Relaxed structures: Y2FeGa6

In Y2FeGa6, a fraction x of the Ga atoms was replaced by Al. Every composition used one cell of 9 atoms with 6 of these sites, and the atoms and the lattice relaxed.

Y2FeGa6 (Fm-3m), spin-polarized, relaxed in r2SCAN:
{"group": "Fm-3m", "cell": {"a": 8.662}, "sites": [["Fe", "4a", 0, 0, 0], ["Ga", "24e", 0, 0, 0.2809], ["Y", "8c", 0.25, 0.25, 0.25]]}

Y2FeGa6 (Fm-3m), spin-polarized, relaxed in HSE06 (doubtful):
{"group": "Fm-3m", "cell": {"a": 8.726}, "sites": [["Fe", "4a", 0, 0, 0], ["Ga", "24e", 0, 0, 0.2814], ["Y", "8c", 0.25, 0.25, 0.25]]}

Y2FeAl2Ga4 (I4/mmm), spin-polarized, relaxed in r2SCAN:
{"group": "I4/mmm", "cell": {"a": 6.15, "c": 8.636}, "sites": [["Al", "4e", 0, 0, 0.2822], ["Fe", "2a", 0, 0, 0], ["Ga", "8h", 0.2208, 0.2208, 0.5], ["Y", "4d", 0, 0.5, 0.25]]}

Y2FeAl4Ga2 (I4/mmm), spin-polarized, relaxed in r2SCAN (doubtful):
{"group": "I4/mmm", "cell": {"a": 6.148, "c": 8.706}, "sites": [["Al", "8h", 0.2211, 0.2211, 0.5], ["Fe", "2a", 0, 0, 0], ["Ga", "4e", 0, 0, 0.2795], ["Y", "4d", 0, 0.5, 0.25]]}

Y2FeAl4Ga2 (I4/mmm), spin-polarized, relaxed in HSE06 (doubtful):
{"group": "I4/mmm", "cell": {"a": 6.18, "c": 8.737}, "sites": [["Al", "8h", 0.2202, 0.2202, 0.5], ["Fe", "2a", 0, 0, 0], ["Ga", "4e", 0, 0, 0.2798], ["Y", "4d", 0, 0.5, 0.25]]}

Y2FeAl5Ga (I4mm), spin-polarized, relaxed in r2SCAN (doubtful):
{"group": "I4mm", "cell": {"a": 6.161, "c": 8.718}, "sites": [["Al", "2a", 0, 0, 0.7242], ["Al", "8c", 0.2219, 0.2219, 0.4987], ["Fe", "2a", 0, 0, 0.0039], ["Ga", "2a", 0, 0, 0.2811], ["Y", "4b", 0, 0.5, 0.248]]}

Y2FeAl6 (Fm-3m), spin-polarized, relaxed in r2SCAN (doubtful):
{"group": "Fm-3m", "cell": {"a": 8.729}, "sites": [["Al", "24e", 0, 0, 0.2774], ["Fe", "4a", 0, 0, 0], ["Y", "8c", 0.25, 0.25, 0.25]]}

Y2FeAl6 (Fm-3m), spin-polarized, relaxed in HSE06 (doubtful):
{"group": "Fm-3m", "cell": {"a": 8.76}, "sites": [["Al", "24e", 0, 0, 0.2784], ["Fe", "4a", 0, 0, 0], ["Y", "8c", 0.25, 0.25, 0.25]]}
